Relaxed structures from a DFT study of N on O's site in amorphous InGaZnO4 of low density (4.75 g/cm³)

They can include metastable forms and reference structures, such as a clean host or a free molecule. Learned potentials proposed many of the starting structures, and made any amorphous part.

A periodic cell (Ga24In24NO95Zn24, charge +1), relaxed in r2SCAN:
168
Lattice="13.7735 0 0 0 13.7735 0 0 0 13.7735" pbc="T T T"
O 8.631 8.398 0.006
In 8.424 4.289 0.056
O 3.468 9.684 0.117
O 0.9 12.199 0.111
Ga 13.248 1.514 0.249
O 11.977 0.189 0.393
O 8.584 2.183 0.428
O 2.539 6.955 0.389
O 5.716 7.741 0.401
O 5.436 2.79 0.57
Ga 2.752 5.101 0.64
In 10.565 8.963 0.631
Ga 1.873 10.701 0.608
Zn 12.633 12.09 0.712
Zn 4.733 1.023 0.828
Zn 7.005 12.732 0.844
Ga 7.472 7.203 0.891
O 6.771 10.887 0.925
O 3.041 0.194 0.953
O 10.336 4.935 0.956
O 7.407 5.406 1.551
In 4.028 7.755 1.634
O 8.908 13.437 1.583
Zn 5.659 4.176 1.925
O 4.164 5.407 1.897
O 13.734 1.714 2.015
O 6.16 0.319 2.119
O 1.762 4.296 2.167
O 10.898 7.605 2.244
O 9.717 10.11 2.205
In 7.981 1.447 2.347
O 2.361 11.308 2.272
Zn 7.54 10.026 2.429
Ga 10.996 5.818 2.46
O 11.924 12.336 2.541
O 7.619 8.062 2.644
O 4.918 9.482 2.831
In 2.36 13.495 2.813
Ga 0.516 3.192 2.945
O 12.737 5.397 2.926
In 9.932 12.034 2.926
Zn 12.765 0.184 3.002
O 7.067 3.178 3.073
Ga 3.801 10.862 3.282
Zn 8.043 4.883 3.373
O 3.719 1.381 3.541
O 3.138 7.507 3.482
Zn 9.9 8.604 3.451
In 2.688 5.511 3.621
Ga 5.247 0.331 3.736
N 12.912 4.217 3.757
O 9.907 5.041 3.759
O 4.153 12.601 3.887
O 0.671 13.512 3.889
O 7.998 11.095 4.031
O 9.425 2.022 4.232
Ga 7.471 7.595 4.446
In 11.057 3.454 4.485
O 6.851 5.916 4.538
O 3.983 4.162 4.58
O 6.745 0.605 4.745
O 12.126 1.205 4.676
In 4.407 8.591 4.736
O 1.298 2.651 4.787
O 9.732 12.938 4.834
Zn 7.579 2.437 4.911
Ga 3.22 2.528 4.904
O 3.365 10.34 5.047
Zn 7.754 12.793 5.022
O 9.059 8.323 5.072
Ga 10.437 0.741 5.266
O 1.485 5.768 5.338
In 0.339 0.774 5.648
O 6.449 8.755 5.612
In 5.438 4.976 5.816
In 0.094 4.374 5.892
In 8.224 10.069 5.929
Zn 3.237 12.029 5.871
O 4.427 7.037 6.073
O 6.686 3.374 6.182
O 3.909 1.821 6.445
O 11.879 3.788 6.403
O 1.931 13.402 6.393
Zn 2.677 6.456 6.63
O 7.443 11.907 6.736
O 10.267 1.412 7.003
Zn 5.698 2.114 7.188
O 4.364 12.83 7.296
Ga 3.151 0.475 7.474
O 13.376 1.556 7.459
In 5.861 7.761 7.474
Ga 11.727 2.425 7.648
O 3.56 4.854 7.605
O 6.074 5.594 7.698
O 9.313 9.933 7.704
Ga 6.113 12.773 7.782
O 6.848 0.69 7.879
Zn 8.734 0.904 8.053
O 0.661 4.255 8.05
O 2.179 7.132 8.388
O 7.673 7.527 8.419
Zn 0.882 2.221 8.795
Ga 2.132 5.188 8.84
O 4.937 8.957 8.862
In 8.607 11.458 8.881
O 2.473 1.183 8.987
O 5.578 2.944 8.953
Ga 4.847 4.627 9.031
Ga 7.41 5.786 8.967
Zn 9.075 8.585 9.1
O 12.624 6.793 9.161
O 6.564 11.8 9.247
O 9.54 13.215 9.211
O 11.491 3.115 9.366
O 8.876 4.981 9.54
In 0.562 7.829 9.723
Zn 3.439 8.131 9.667
In 13.087 4.764 9.754
O 8.411 1.824 9.905
Ga 6.487 1.873 10.098
O 3.306 4.405 10.116
Zn 9.672 3.369 10.209
O 5.985 5.65 10.204
In 6.104 10.041 10.224
O 5.376 0.407 10.438
O 8.286 9.989 10.395
O 0.242 2.861 10.531
O 1.173 5.817 10.463
Zn 3.458 1.056 10.598
O 2.005 9.005 10.63
Ga 9.367 0.389 10.75
O 9.564 7.595 10.761
O 12.98 9.006 10.947
In 11.606 7.415 10.982
Zn 12.354 2.114 11.145
Zn 8.895 5.815 11.313
O 12.083 5.445 11.431
O 3.649 7.072 11.413
O 10.839 1.087 11.569
Ga 2.761 5.378 11.59
O 6.482 2.748 11.777
O 6.313 8.59 11.759
O 5.349 11.171 11.827
Ga 5.033 12.963 11.823
O 3.179 13.195 11.838
Zn 8.341 8.719 11.914
O 3.425 2.253 12.092
Zn 1.517 2.799 12.094
O 9.647 4.118 12.103
In 5.651 6.558 12.088
O 8.53 13.735 12.33
Ga 4.874 3.218 12.614
In 2.368 8.353 12.582
O 4.373 4.98 12.805
O 7.599 6.004 12.783
Ga 12.948 9.362 12.759
O 0.843 1.128 12.877
Zn 7.2 1.342 12.881
O 1.777 4.535 12.949
O 12.488 2.852 13.066
In 11.497 4.6 13.118
O 11.781 7.89 13.087
Ga 2.035 13.551 13.216
O 5.878 13.716 13.305
In 5.58 9.824 13.421
In 10.072 0.631 13.597
O 0.819 9.376 13.595
O 11.86 10.548 13.656

A periodic cell (Ga24In24NO95Zn24, charge +1), relaxed in HSE06:
168
Lattice="13.7735 0 0 0 13.7735 0 0 0 13.7735" pbc="T T T"
O 8.652 8.397 0.003
In 8.45 4.312 0.052
O 3.456 9.698 0.088
O 0.888 12.176 0.08
Ga 13.224 1.522 0.281
O 11.948 0.201 0.371
O 8.563 2.198 0.416
O 2.509 6.97 0.408
O 5.704 7.744 0.405
O 5.43 2.771 0.542
In 10.579 8.968 0.627
Ga 1.859 10.692 0.598
Ga 2.623 5.123 0.722
Zn 12.607 12.1 0.692
Zn 4.687 1.008 0.753
Zn 6.974 12.704 0.786
O 3 0.188 0.947
Ga 7.465 7.222 0.875
O 6.769 10.858 0.9
O 10.359 4.962 0.957
O 7.391 5.412 1.513
In 4.027 7.711 1.639
O 8.876 13.459 1.594
Zn 5.643 4.186 1.853
O 4.103 5.369 1.888
O 6.074 0.276 2.045
O 13.672 1.742 2.05
O 1.669 4.332 2.228
O 10.949 7.635 2.243
O 9.76 10.136 2.2
In 7.849 1.417 2.284
O 2.339 11.301 2.262
Zn 7.625 10.035 2.386
Ga 11.016 5.849 2.463
O 11.92 12.353 2.528
O 7.626 8.07 2.623
O 4.854 9.457 2.827
In 2.377 13.482 2.813
In 9.94 12.069 2.933
Ga 0.451 3.189 3.018
O 7.099 3.179 3.036
O 12.723 5.412 3.018
Zn 12.786 0.163 3.066
Zn 8.037 4.903 3.331
Ga 3.757 10.841 3.286
O 3.158 7.461 3.49
Zn 9.98 8.645 3.467
O 3.72 1.366 3.562
Ga 5.237 0.302 3.697
In 2.649 5.501 3.672
N 12.875 4.24 3.838
O 9.889 5.129 3.759
O 4.146 12.578 3.879
O 0.722 13.529 3.907
O 8.057 11.103 4.013
O 9.511 2.127 4.38
Ga 7.491 7.612 4.419
O 6.855 5.937 4.509
O 6.826 0.61 4.558
In 11.006 3.594 4.592
O 3.947 4.166 4.616
In 4.404 8.582 4.73
O 12.196 1.135 4.753
O 1.291 2.653 4.817
O 9.753 13.008 4.814
Zn 7.623 2.445 4.887
Ga 3.215 2.515 4.92
O 9.07 8.345 5.048
O 3.341 10.313 5.05
Zn 7.794 12.805 5.016
Ga 10.488 0.782 5.315
O 1.466 5.775 5.383
O 6.456 8.749 5.592
In 0.349 0.751 5.686
In 5.457 4.989 5.771
In 0.092 4.381 5.947
In 8.22 10.072 5.906
Zn 3.202 11.98 5.911
O 6.634 3.349 6.109
O 4.432 7.048 6.075
O 1.904 13.357 6.444
O 3.893 1.786 6.453
O 11.886 3.811 6.48
Zn 2.686 6.466 6.657
O 7.414 11.889 6.686
O 10.313 1.38 7.077
Zn 5.693 2.114 7.181
O 4.358 12.801 7.304
Ga 3.144 0.443 7.487
O 13.399 1.571 7.487
In 5.879 7.75 7.458
O 3.55 4.881 7.636
Ga 11.75 2.419 7.698
O 6.081 5.58 7.652
O 9.307 9.943 7.677
O 6.861 0.664 7.797
Ga 6.116 12.751 7.761
Zn 8.743 0.873 8.076
O 0.67 4.271 8.09
O 7.718 7.486 8.329
O 2.171 7.147 8.409
Zn 0.896 2.225 8.828
O 5.605 2.957 8.938
Ga 2.139 5.206 8.878
Ga 7.426 5.764 8.906
O 4.977 8.922 8.872
In 8.618 11.431 8.884
O 2.478 1.169 8.991
Ga 4.853 4.634 9.019
Zn 9.078 8.562 9.06
O 12.646 6.783 9.187
O 6.582 11.769 9.212
O 9.531 13.178 9.244
O 11.509 3.115 9.409
O 8.86 4.943 9.525
In 0.568 7.831 9.736
Zn 3.438 8.148 9.672
In 13.117 4.77 9.798
O 8.397 1.788 9.913
Ga 6.476 1.871 10.094
O 3.33 4.423 10.131
O 6.001 5.692 10.145
Zn 9.669 3.345 10.212
In 6.114 10.034 10.223
O 5.372 0.395 10.407
O 8.284 9.957 10.365
O 1.2 5.829 10.498
Zn 3.454 1.047 10.603
O 0.252 2.866 10.56
O 2 9.007 10.64
O 9.583 7.582 10.733
Ga 9.363 0.366 10.77
O 12.973 9.012 10.934
In 11.616 7.418 10.983
Zn 12.353 2.114 11.168
Zn 8.901 5.803 11.281
O 3.663 7.101 11.437
O 12.106 5.463 11.46
O 10.813 1.103 11.582
Ga 2.819 5.387 11.62
O 6.472 2.736 11.757
O 6.327 8.598 11.768
O 5.342 11.158 11.807
Ga 5.016 12.946 11.787
O 3.166 13.194 11.84
Zn 8.359 8.699 11.902
In 5.681 6.562 12.043
O 3.429 2.249 12.093
Zn 1.522 2.794 12.123
O 9.658 4.126 12.108
O 8.532 13.721 12.35
Ga 4.875 3.229 12.593
In 2.366 8.359 12.585
O 4.445 4.993 12.736
Ga 12.944 9.375 12.743
O 7.616 6.013 12.76
O 0.827 1.135 12.919
Zn 7.193 1.342 12.861
O 1.824 4.532 12.967
O 12.489 2.863 13.086
In 11.498 4.598 13.117
O 11.778 7.911 13.073
Ga 2.004 13.537 13.208
O 5.866 13.708 13.253
In 5.556 9.813 13.412
In 10.049 0.648 13.611
O 0.81 9.366 13.586
O 11.849 10.552 13.634

A periodic cell (Ga24In24NO95Zn24, net moment 1 μB), relaxed in r2SCAN:
168
Lattice="13.7735 0 0 0 13.7735 0 0 0 13.7735" pbc="T T T"
O 8.641 8.44 0.013
O 3.482 9.785 0.096
O 0.905 12.259 0.124
Ga 13.15 1.492 0.168
O 11.946 0.114 0.271
O 2.574 7.036 0.335
O 8.613 2.191 0.447
O 5.719 7.753 0.406
O 5.422 2.809 0.592
Ga 2.657 5.192 0.645
O 9.867 5.4 0.598
Ga 1.895 10.779 0.618
In 10.59 8.937 0.676
Ga 7.495 7.152 0.819
Zn 12.565 12.114 0.781
Zn 4.743 1.033 0.863
O 3.015 0.285 0.998
O 6.796 10.868 0.989
Zn 7.008 12.723 1.004
O 12.367 4.869 1.338
O 7.245 5.359 1.484
In 4.045 7.719 1.656
O 8.777 13.367 1.781
O 13.402 2.043 1.89
O 4.073 5.363 1.914
Zn 5.607 4.178 1.957
O 1.545 4.573 2.07
Ga 10.899 5.772 2.079
O 6.09 0.362 2.175
Ga 13.629 3.862 2.249
O 11.084 7.567 2.28
O 9.834 10.075 2.302
O 2.369 11.367 2.299
In 7.992 1.427 2.369
Zn 7.707 9.979 2.397
O 7.687 8.005 2.592
O 11.935 12.512 2.607
O 4.868 9.462 2.826
In 2.401 13.557 2.884
Zn 12.743 0.428 2.999
In 9.964 12.062 2.982
O 7.078 3.157 3.088
Zn 8.091 4.852 3.228
Ga 3.801 10.874 3.301
O 9.998 4.987 3.51
O 3.14 7.443 3.495
Zn 10.044 8.503 3.497
O 3.711 1.404 3.676
In 2.626 5.443 3.656
Ga 5.248 0.363 3.823
O 0.663 13.758 3.839
O 4.167 12.602 3.944
N 13.061 4.086 4.027
O 8.058 11.061 4.043
O 9.47 2.089 4.279
Ga 7.506 7.551 4.385
O 6.929 5.856 4.481
In 11.089 3.532 4.561
O 3.978 4.142 4.632
In 4.398 8.561 4.724
O 6.801 0.59 4.762
O 12.129 1.275 4.756
Zn 7.611 2.437 4.925
O 9.751 12.955 4.915
Zn 7.779 12.758 5.047
Ga 3.243 2.513 5.104
O 9.093 8.245 5.054
O 3.356 10.309 5.054
Ga 10.439 0.78 5.298
O 1.466 5.766 5.379
O 1.448 2.584 5.496
O 6.474 8.695 5.557
In 0.339 0.793 5.729
In 5.508 4.968 5.766
In 8.247 10 5.891
Zn 3.217 11.974 5.917
In 0.211 4.243 6.02
O 4.446 7.015 6.071
O 6.736 3.373 6.214
O 1.914 13.339 6.425
O 4.067 1.682 6.513
O 11.881 3.839 6.495
Zn 2.7 6.426 6.639
O 7.392 11.802 6.724
O 10.239 1.452 7.033
Zn 5.78 2.12 7.261
O 4.311 12.721 7.384
Ga 3.146 0.422 7.501
In 5.877 7.755 7.456
O 13.311 1.508 7.577
O 3.519 4.835 7.641
Ga 11.704 2.441 7.683
O 6.054 5.579 7.68
O 9.332 9.863 7.666
O 6.843 0.611 7.817
Ga 6.083 12.717 7.764
Zn 8.698 0.879 8.002
O 0.645 4.26 8.162
O 2.17 7.145 8.39
O 7.687 7.5 8.391
Zn 0.875 2.224 8.824
O 4.962 8.96 8.847
In 8.565 11.39 8.799
Ga 2.115 5.217 8.885
O 2.467 1.169 9.007
O 5.612 2.963 9.02
Ga 4.822 4.628 9.034
Ga 7.389 5.769 8.954
Zn 9.092 8.539 9.098
O 9.477 13.149 9.104
O 12.616 6.824 9.223
O 6.553 11.803 9.263
O 11.477 3.167 9.387
O 8.861 4.976 9.514
Zn 3.435 8.161 9.625
In 0.561 7.868 9.746
In 13.062 4.797 9.814
O 8.39 1.794 9.87
O 3.289 4.427 10.15
Ga 6.512 1.927 10.201
Zn 9.64 3.347 10.167
O 5.955 5.677 10.179
In 6.095 10.055 10.243
O 8.284 9.956 10.358
O 5.417 0.451 10.526
O 1.165 5.874 10.505
Ga 9.339 0.301 10.646
Zn 3.482 1.057 10.602
O 0.234 2.888 10.582
O 2.022 9.075 10.588
O 9.587 7.583 10.775
Zn 12.324 2.091 10.996
O 12.994 9.027 10.994
In 11.629 7.412 11.061
O 10.946 0.871 11.249
Zn 8.954 5.786 11.305
O 3.642 7.132 11.389
O 12.001 5.404 11.482
Ga 2.766 5.437 11.607
O 6.317 8.627 11.777
O 6.542 2.8 11.884
Zn 8.354 8.716 11.91
O 5.366 11.192 11.856
Ga 5.046 12.981 11.888
O 3.192 13.242 11.897
O 9.565 4.008 12.048
O 3.457 2.277 12.083
Zn 1.576 2.832 12.063
In 5.628 6.607 12.055
O 8.628 0.078 12.316
In 2.408 8.465 12.554
Ga 4.873 3.26 12.65
O 7.563 6.065 12.716
O 4.378 5.024 12.784
Ga 12.97 9.393 12.806
O 0.843 1.223 12.911
Zn 7.228 1.292 12.937
O 1.765 4.565 12.934
O 11.956 2.588 13.023
O 11.823 7.911 13.128
In 11.407 4.58 13.207
In 10.268 1.024 13.295
Ga 2.027 13.62 13.262
O 5.913 13.691 13.375
In 5.603 9.847 13.465
O 0.854 9.437 13.604
In 8.206 4.242 13.676
O 11.88 10.537 13.743

A periodic cell (Ga24In24NO95Zn24, net moment 1 μB), relaxed in HSE06:
168
Lattice="13.7735 0 0 0 13.7735 0 0 0 13.7735" pbc="T T T"
O 8.657 8.434 0.008
O 3.469 9.811 0.058
O 0.896 12.247 0.095
Ga 13.132 1.495 0.196
O 11.922 0.126 0.252
O 8.601 2.201 0.413
O 2.558 7.059 0.355
O 5.706 7.761 0.411
O 5.421 2.796 0.564
O 9.886 5.386 0.613
Ga 1.879 10.776 0.604
Ga 2.557 5.229 0.703
In 10.594 8.95 0.672
Zn 4.713 1.023 0.813
Ga 7.483 7.176 0.813
Zn 12.531 12.122 0.761
O 2.986 0.282 0.997
O 6.779 10.843 0.976
Zn 6.982 12.696 0.976
O 12.361 4.873 1.363
O 7.24 5.367 1.454
In 4.049 7.688 1.666
O 8.727 13.37 1.8
O 13.385 2.042 1.914
Zn 5.595 4.205 1.872
O 4.026 5.344 1.902
O 6.027 0.335 2.138
O 1.482 4.608 2.125
Ga 10.907 5.801 2.087
In 7.887 1.41 2.285
Ga 13.583 3.849 2.299
O 11.098 7.594 2.272
O 9.853 10.104 2.292
O 2.342 11.361 2.287
Zn 7.739 9.99 2.381
O 7.679 8.015 2.581
O 11.918 12.524 2.59
O 4.81 9.449 2.829
In 2.406 13.552 2.881
In 9.959 12.094 2.989
Zn 12.764 0.404 3.062
O 7.123 3.15 3.051
Zn 8.089 4.866 3.201
Ga 3.751 10.86 3.306
O 9.99 5.07 3.532
O 3.163 7.405 3.505
Zn 10.092 8.551 3.505
O 3.707 1.391 3.697
In 2.607 5.435 3.693
Ga 5.231 0.34 3.807
O 4.146 12.585 3.933
O 0.702 13.746 3.866
O 8.092 11.065 4.043
N 13.022 4.068 4.081
O 9.546 2.183 4.411
Ga 7.518 7.563 4.371
O 6.929 5.871 4.459
O 6.814 0.586 4.683
In 11.037 3.659 4.653
O 3.952 4.144 4.661
In 4.389 8.56 4.725
O 12.193 1.203 4.827
Zn 7.638 2.423 4.892
O 9.754 13.02 4.894
O 9.098 8.263 5.033
Zn 7.8 12.77 5.049
Ga 3.242 2.499 5.124
O 3.328 10.29 5.058
Ga 10.484 0.815 5.342
O 1.449 5.752 5.404
O 1.451 2.568 5.527
O 6.474 8.691 5.546
In 5.522 4.971 5.729
In 0.351 0.772 5.763
In 8.242 10.001 5.878
Zn 3.186 11.937 5.952
O 6.701 3.353 6.149
In 0.221 4.219 6.054
O 4.441 7.03 6.074
O 4.058 1.662 6.531
O 1.895 13.307 6.474
O 11.889 3.861 6.553
Zn 2.695 6.433 6.654
O 7.387 11.793 6.704
O 10.28 1.425 7.098
Zn 5.788 2.113 7.243
In 5.883 7.744 7.444
O 4.316 12.703 7.385
Ga 3.146 0.398 7.516
O 13.33 1.52 7.607
O 6.059 5.569 7.635
O 9.331 9.868 7.641
Ga 11.725 2.441 7.721
O 3.511 4.863 7.665
O 6.857 0.594 7.78
Ga 6.09 12.703 7.754
Zn 8.714 0.849 8.026
O 0.657 4.269 8.192
O 7.718 7.468 8.314
O 2.155 7.158 8.402
In 8.57 11.366 8.792
Zn 0.891 2.225 8.851
Ga 2.12 5.232 8.913
Ga 7.4 5.752 8.895
O 4.992 8.929 8.86
O 2.474 1.152 9.016
O 5.637 2.975 8.999
Ga 4.827 4.632 9.021
Zn 9.096 8.517 9.062
O 9.474 13.11 9.13
O 12.631 6.81 9.248
O 6.565 11.773 9.237
O 11.496 3.181 9.416
O 8.843 4.946 9.496
Zn 3.428 8.175 9.625
In 13.087 4.801 9.845
In 0.562 7.865 9.757
O 8.388 1.765 9.88
O 5.967 5.716 10.121
Ga 6.506 1.915 10.177
Zn 9.641 3.333 10.167
O 3.312 4.445 10.158
In 6.105 10.047 10.242
O 8.28 9.927 10.327
O 5.416 0.437 10.508
O 1.189 5.885 10.529
Zn 3.482 1.043 10.611
O 0.249 2.897 10.607
O 2.012 9.071 10.597
Ga 9.348 0.278 10.656
O 9.606 7.572 10.752
Zn 12.333 2.104 11.013
O 12.985 9.022 10.985
In 11.637 7.405 11.068
O 10.936 0.897 11.247
Zn 8.952 5.78 11.271
O 3.655 7.156 11.411
O 12.045 5.416 11.52
Ga 2.816 5.447 11.627
O 6.328 8.633 11.786
O 5.367 11.183 11.84
O 6.533 2.778 11.852
Zn 8.37 8.699 11.897
Ga 5.04 12.968 11.869
O 3.189 13.242 11.908
O 9.583 4.027 12.045
In 5.655 6.611 12.008
O 3.461 2.278 12.081
Zn 1.582 2.835 12.094
O 8.649 0.064 12.326
Ga 4.881 3.264 12.624
In 2.406 8.474 12.556
O 4.448 5.032 12.724
O 7.573 6.069 12.695
Ga 12.963 9.399 12.791
O 0.831 1.234 12.945
Zn 7.232 1.283 12.894
O 11.949 2.599 13.046
O 1.811 4.575 12.95
O 11.812 7.928 13.119
In 11.421 4.589 13.221
In 10.267 1.05 13.278
Ga 2.005 13.614 13.259
O 5.914 13.685 13.345
In 5.58 9.839 13.454
O 0.843 9.431 13.593
In 8.236 4.266 13.666
O 11.865 10.54 13.717

A periodic cell (Ga24In24NO95Zn24, charge -1), relaxed in r2SCAN:
168
Lattice="13.7735 0 0 0 13.7735 0 0 0 13.7735" pbc="T T T"
O 8.652 8.451 0.018
O 3.483 9.796 0.075
O 0.908 12.262 0.114
Ga 13.149 1.535 0.212
O 11.962 0.128 0.278
O 2.557 7.035 0.343
O 5.724 7.751 0.401
O 8.623 2.192 0.452
O 5.42 2.799 0.577
O 9.88 5.413 0.627
Ga 1.901 10.784 0.606
Ga 2.566 5.191 0.685
In 10.609 8.915 0.691
Ga 7.508 7.151 0.813
Zn 12.57 12.123 0.776
Zn 4.758 1.026 0.87
O 3.033 0.271 0.997
O 6.806 10.868 0.99
Zn 7.02 12.725 1.015
O 12.381 4.856 1.285
O 7.207 5.359 1.466
In 4.061 7.669 1.658
O 8.785 13.363 1.788
O 13.372 2.063 1.936
Zn 5.58 4.168 1.941
O 4.041 5.349 1.894
O 1.508 4.555 2.106
Ga 10.958 5.733 2.13
O 6.109 0.365 2.185
O 11.11 7.552 2.28
O 9.849 10.059 2.32
O 2.376 11.365 2.289
In 8.022 1.433 2.38
Ga 13.553 3.898 2.396
Zn 7.736 9.971 2.386
O 7.692 7.999 2.585
O 11.947 12.503 2.603
O 4.865 9.452 2.814
In 2.406 13.561 2.882
Zn 12.748 0.434 3.012
In 9.98 12.056 2.985
O 7.061 3.15 3.08
Zn 8.049 4.862 3.213
Ga 3.808 10.87 3.289
O 9.92 5.021 3.508
O 3.156 7.426 3.496
Zn 10.07 8.457 3.506
O 3.713 1.405 3.675
In 2.592 5.437 3.673
Ga 5.252 0.372 3.829
O 0.676 13.74 3.84
O 4.177 12.6 3.934
N 12.918 4.387 4.035
O 8.048 11.06 4.037
O 9.473 2.091 4.275
Ga 7.504 7.548 4.379
O 6.874 5.872 4.463
In 11.102 3.599 4.554
O 3.975 4.134 4.617
In 4.403 8.559 4.717
O 6.787 0.595 4.794
O 12.146 1.18 4.795
Zn 7.623 2.449 4.92
O 9.736 12.957 4.905
O 3.361 10.31 5.044
Zn 7.774 12.762 5.033
Ga 3.227 2.514 5.105
O 9.089 8.242 5.051
Ga 10.439 0.783 5.299
O 1.494 5.773 5.407
O 1.446 2.587 5.522
O 6.478 8.703 5.554
In 0.329 0.8 5.73
In 5.484 4.966 5.771
In 0.126 4.271 5.903
In 8.248 10.005 5.878
Zn 3.214 11.98 5.899
O 4.449 7.033 6.086
O 6.728 3.376 6.203
O 1.911 13.334 6.423
O 4.074 1.673 6.501
O 11.822 3.824 6.544
Zn 2.71 6.432 6.653
O 7.393 11.81 6.723
O 10.226 1.418 7.045
Zn 5.782 2.118 7.25
O 4.308 12.717 7.377
Ga 3.142 0.423 7.491
In 5.891 7.758 7.455
O 13.297 1.467 7.603
O 3.548 4.833 7.637
Ga 11.697 2.412 7.689
O 6.076 5.584 7.668
O 9.334 9.866 7.655
Ga 6.077 12.716 7.762
O 6.83 0.613 7.856
Zn 8.691 0.866 8.009
O 0.639 4.265 8.13
O 2.189 7.136 8.405
O 7.705 7.502 8.383
Zn 0.874 2.246 8.785
In 8.557 11.387 8.788
Ga 2.112 5.193 8.869
Ga 7.407 5.77 8.943
O 4.975 8.956 8.854
O 2.467 1.178 8.995
O 5.629 2.966 9.013
Ga 4.837 4.63 9.033
Zn 9.102 8.545 9.095
O 9.474 13.136 9.115
O 12.627 6.828 9.213
O 6.546 11.793 9.256
O 11.476 3.141 9.405
O 8.873 4.973 9.515
Zn 3.449 8.15 9.632
In 13.059 4.786 9.784
In 0.577 7.851 9.751
O 8.399 1.786 9.876
O 3.298 4.426 10.137
Ga 6.513 1.904 10.186
Zn 9.648 3.342 10.172
O 5.971 5.691 10.164
In 6.099 10.055 10.252
O 8.29 9.958 10.356
O 5.405 0.438 10.52
O 1.173 5.861 10.504
Zn 3.474 1.055 10.592
O 0.245 2.884 10.571
O 2.031 9.072 10.588
Ga 9.351 0.296 10.653
O 9.597 7.588 10.77
Zn 12.335 2.084 11
In 11.641 7.408 11.05
O 13.004 9.028 10.986
O 10.966 0.843 11.25
Zn 8.97 5.784 11.303
O 11.979 5.392 11.449
O 3.654 7.136 11.397
Ga 2.793 5.43 11.607
O 6.33 8.631 11.784
O 6.537 2.774 11.867
Zn 8.368 8.716 11.912
O 5.369 11.195 11.862
Ga 5.04 12.984 11.895
O 3.185 13.245 11.9
In 5.649 6.605 12.049
O 3.451 2.275 12.073
Zn 1.569 2.833 12.055
O 9.564 4.006 12.054
O 8.64 0.083 12.325
Ga 4.876 3.25 12.635
In 2.41 8.461 12.556
O 4.416 5.017 12.735
O 7.588 6.079 12.715
Ga 12.971 9.396 12.799
O 0.842 1.246 12.946
Zn 7.239 1.298 12.942
O 1.781 4.566 12.928
O 11.955 2.59 13.012
O 11.831 7.909 13.115
In 11.415 4.596 13.206
In 10.287 1.033 13.293
Ga 2.023 13.635 13.267
O 5.923 13.687 13.377
In 5.603 9.846 13.474
O 0.855 9.441 13.596
In 8.238 4.257 13.703
O 11.883 10.534 13.746
